Relaxed surfaces of CaP2ZnSn (P63mc)

Miller indices refer to the conventional cell with roughly a = 4.0 Å, c = 16.3 Å. A slab's termination, or an adsorbate's site, needn't be the most stable one. Unless it was free, the lattice is the bulk crystal's, which may come from another functional.

A (0001) slab (2 Ca, 4 P, 2 Sn and 2 Zn atoms), relaxed in r2SCAN+rVV10 with the first 4 atoms held:
10
Lattice="3.9462 0 0 -1.9731 3.4175 0 0 0 29.0572" pbc="T T F"
P 0 2.278 12.523
Zn 1.973 1.139 13.179
Sn 1.973 1.139 15.878
P 0 2.278 17.203
Sn 0 2.278 7.48
P 1.973 1.139 8.886
Ca 0 0 10.702
Ca 0 0 19.046
P 1.973 1.139 20.956
Zn 0 2.278 21.335

A (10-10) slab (6 Ca, 12 P, 6 Sn and 6 Zn atoms), relaxed in r2SCAN+rVV10:
30
Lattice="3.9462 0 0 0 16.736 0 0 0 26.4116" pbc="T T F"
Sn 1.973 13.733 7.403
Zn 1.973 11.149 8.173
P 0 10.152 8.625
P 0 14.754 8.716
Ca 1.973 8.342 9.839
Ca 1.973 16.724 9.825
P 0 1.673 10.878
P 0 6.501 10.864
Zn 0 10.789 10.95
Sn 0 13.474 11.007
Sn 1.973 5.179 11.858
Zn 1.973 2.372 11.988
P 1.973 10.168 12.087
P 1.973 14.748 12.133
Ca 0 8.354 13.181
Ca 0 16.722 13.23
P 1.973 1.8 14.324
P 1.973 6.38 14.278
Zn 1.973 10.74 14.424
Sn 1.973 13.547 14.553
Sn 0 5.106 15.405
Zn 0 2.421 15.462
P 0 10.041 15.534
P 0 14.869 15.547
Ca 1.973 8.356 16.587
Ca 1.973 16.71 16.572
P 0 6.386 17.696
P 0 1.784 17.786
Zn 1.973 2.781 18.238
Sn 1.973 5.365 19.009

A (10-11) slab (8 Ca, 16 P, 8 Sn and 8 Zn atoms), relaxed in r2SCAN+rVV10 with the first 15 atoms held:
40
Lattice="3.9462 0 0 1.9731 17.0814 0 0 0 28.3954" pbc="T T F"
P 1.973 8.81 11.843
P 1.973 0.156 12.401
Ca 3.946 6.898 12.615
P 1.973 13.396 12.78
P 1.973 4.742 13.338
Zn 3.946 0.571 13.649
Sn 3.946 3.215 14.189
Zn 1.973 8.998 14.207
Ca 3.946 15.097 14.289
Sn 1.973 11.642 14.747
P 3.946 8.127 15.192
P 1.973 16.553 15.75
Ca 1.973 6.214 15.964
P 3.946 12.713 16.128
P 3.946 4.058 16.686
Ca 3.946 16.38 7.797
Sn 1.973 13.411 7.869
Zn 1.973 10.739 8.239
P 3.946 9.578 8.468
P 3.946 0.779 8.981
Ca 1.973 7.567 9.252
P 3.946 14.019 9.483
P 3.946 5.546 9.989
Zn 1.973 1.28 10.244
Sn 1.973 4.055 10.709
Zn 3.946 9.686 10.858
Ca 1.973 15.776 10.949
Sn 3.946 12.326 11.428
Zn 3.946 16.971 16.987
Sn 1.973 2.547 17.533
Zn 3.946 8.274 17.584
Ca 1.973 14.271 17.775
Sn 3.946 11.068 18.245
P 1.973 7.435 18.555
P 3.946 15.967 19.161
Ca 3.946 5.586 19.315
P 1.973 11.897 19.502
Zn 1.973 16.835 19.802
P 1.973 3.431 20
Sn 3.946 2.138 21.056

A (20-21) slab (12 Ca, 24 P, 12 Sn and 12 Zn atoms), relaxed in r2SCAN+rVV10 with the first 27 atoms held:
60
Lattice="3.9462 0 0 1.9731 33.646 0 0 0 27.4767" pbc="T T F"
Sn 1.973 4.537 11.467
P 3.946 17.965 11.693
P 1.973 9.524 11.976
Ca 1.973 33.019 12.085
P 3.946 22.621 12.168
P 1.973 14.181 12.452
Zn 3.946 26.942 12.61
Ca 3.946 7.698 12.935
Zn 1.973 18.502 12.893
Sn 3.946 29.627 12.884
Sn 1.973 21.187 13.167
P 1.973 0.968 13.393
P 1.973 26.174 13.676
Ca 3.946 16.023 13.785
P 1.973 5.625 13.868
P 1.973 30.83 14.152
Zn 1.973 9.946 14.31
Zn 3.946 1.505 14.593
Sn 1.973 12.631 14.584
Ca 3.946 24.347 14.635
Sn 3.946 4.19 14.867
P 1.973 17.617 15.093
P 3.946 9.177 15.376
Ca 3.946 32.672 15.485
P 1.973 22.274 15.568
P 3.946 13.834 15.852
Zn 1.973 26.595 16.01
Sn 1.973 13.523 7.769
Zn 1.973 10.855 8.241
P 3.946 9.802 8.549
Ca 3.946 33.269 8.867
P 3.946 14.56 9.071
Sn 1.973 30.294 9.244
Ca 1.973 7.852 9.621
P 3.946 1.208 9.905
Zn 1.973 27.654 9.898
P 3.946 26.537 10.247
Ca 1.973 16.417 10.429
P 3.946 5.939 10.531
P 3.946 31.097 10.76
Zn 3.946 10.284 10.911
Zn 1.973 1.82 11.114
Sn 3.946 12.998 11.193
Ca 1.973 24.579 11.26
Ca 1.973 7.406 16.298
Zn 3.946 18.154 16.289
Sn 1.973 29.472 16.43
Sn 3.946 20.865 16.564
P 3.946 0.718 16.854
Ca 1.973 15.528 17.087
P 3.946 25.858 17.091
P 3.946 5.323 17.24
Zn 1.973 1.634 17.419
P 3.946 30.467 17.551
Ca 1.973 24.068 18.015
Sn 1.973 4.134 18.402
P 3.946 17.229 18.516
Zn 1.973 18.195 19.03
P 3.946 21.984 18.956
Sn 1.973 20.713 20.03
